Relaxed structures: Fm-3m KCl(110) on P4/nmm AcOCl(001)

2 cells of KCl(110) on 3 of AcOCl(001), with [1-10] along [100]; the film is strained by +1.9% and −3.9% in the plane and +2.1% along its normal. The learned potential PET-MAD placed the film on the substrate, for up to three pairs of terminations. DFT then relaxed up to 6 Å on each side of the interface, with the rest of the substrate held and the rest of the film rigid, and the same atoms of each slab alone.

The interface (18 Ac, 36 Cl, 18 K and 18 O atoms), relaxed in r2SCAN+rVV10:
90
Lattice="4.2392 0 0 0 12.7175 0 0 0 53.76" pbc="T T F"
Cl 2.109 0.007 7.183
Cl 2.109 4.246 7.183
Cl 2.109 8.486 7.183
Ac 0.002 2.123 8.544
Ac 0.002 6.362 8.544
Ac 0.002 10.601 8.544
O 0.006 0.002 9.797
O 2.122 2.123 9.797
O 0.006 4.242 9.797
O 2.122 6.362 9.797
O 0.006 8.481 9.797
O 2.122 10.601 9.797
Ac 2.118 0.003 11.058
Ac 2.118 4.242 11.058
Ac 2.118 8.481 11.058
Cl 0 2.12 12.363
Cl 0 6.359 12.363
Cl 0 10.598 12.363
Cl 2.12 0 14.233
Cl 2.12 4.239 14.233
Cl 2.12 8.478 14.233
Ac 0 2.12 15.574
Ac 0 6.359 15.574
Ac 0 10.598 15.574
O 0 0 16.842
O 2.12 2.12 16.842
O 0 4.239 16.842
O 2.12 6.359 16.842
O 0 8.478 16.842
O 2.12 10.598 16.842
Ac 2.12 0 18.111
Ac 2.12 4.239 18.111
Ac 2.12 8.478 18.111
Cl 0 2.12 19.451
Cl 0 6.359 19.451
Cl 0 10.598 19.451
Cl 2.12 0 21.321
Cl 2.12 4.239 21.321
Cl 2.12 8.478 21.321
Ac 0.001 2.184 22.609
Ac 0.001 10.541 22.605
Ac 0.001 6.364 22.811
O 0.001 0.006 23.72
O 2.12 2.178 23.877
O 2.12 10.548 23.867
O 0.001 4.236 24.048
O 0.001 8.491 24.044
O 2.121 6.363 24.074
Ac 2.12 0 24.972
Ac 2.121 4.175 25.315
Ac 2.121 8.561 25.316
Cl 0.002 1.772 26.52
Cl 0.001 10.953 26.494
Cl 0.002 6.369 26.7
Cl 2.123 3.484 28.569
Cl 2.122 9.29 28.554
K 2.129 0.14 28.659
K 2.123 6.395 29.004
Cl 0.008 0.081 30.829
K 0.004 3.285 30.809
K 0.004 9.582 30.773
Cl 0.004 6.426 31.106
K 2.127 0.084 33.132
Cl 2.125 3.243 33.111
Cl 2.125 9.65 33.101
K 2.125 6.454 33.237
Cl 0.006 0.098 35.398
K 0.006 3.277 35.398
Cl 0.006 6.456 35.398
K 0.006 9.636 35.398
K 2.125 0.098 37.651
Cl 2.125 3.277 37.651
K 2.125 6.456 37.651
Cl 2.125 9.636 37.651
Cl 0.006 0.098 39.904
K 0.006 3.277 39.904
Cl 0.006 6.456 39.904
K 0.006 9.636 39.904
K 2.125 0.098 42.157
Cl 2.125 3.277 42.157
K 2.125 6.456 42.157
Cl 2.125 9.636 42.157
Cl 0.004 0.098 44.433
K 0.01 3.279 44.445
Cl 0.004 6.457 44.433
K 0.01 9.638 44.445
K 2.121 0.095 46.576
Cl 2.133 3.272 46.629
K 2.121 6.454 46.576
Cl 2.133 9.631 46.629

The strained slab of Fm-3m KCl(110) alone (18 Cl and 18 K atoms), relaxed in r2SCAN+rVV10:
36
Lattice="4.2392 0 0 0 12.7175 0 0 0 32" pbc="T T F"
Cl 2.142 3.277 7.022
Cl 2.137 9.64 7.021
K 2.137 0.093 7.086
K 2.125 6.454 7.093
Cl 0.014 0.103 9.238
K 0.014 3.283 9.204
Cl 0.006 6.461 9.241
K 0.009 9.647 9.205
K 2.133 0.106 11.511
Cl 2.13 3.288 11.495
K 2.129 6.461 11.517
Cl 2.131 9.645 11.499
Cl 0.01 0.107 13.748
K 0.01 3.286 13.748
Cl 0.01 6.466 13.748
K 0.01 9.645 13.748
K 2.129 0.107 16.002
Cl 2.129 3.286 16.002
K 2.129 6.466 16.002
Cl 2.129 9.645 16.002
Cl 0.01 0.107 18.255
K 0.01 3.286 18.255
Cl 0.01 6.466 18.255
K 0.01 9.645 18.255
K 2.129 0.107 20.508
Cl 2.129 3.286 20.508
K 2.129 6.466 20.508
Cl 2.129 9.645 20.508
Cl 0.008 0.107 22.784
K 0.014 3.289 22.795
Cl 0.008 6.466 22.784
K 0.014 9.647 22.795
K 2.125 0.104 24.926
K 2.125 6.463 24.926
Cl 2.137 3.281 24.979
Cl 2.137 9.64 24.979
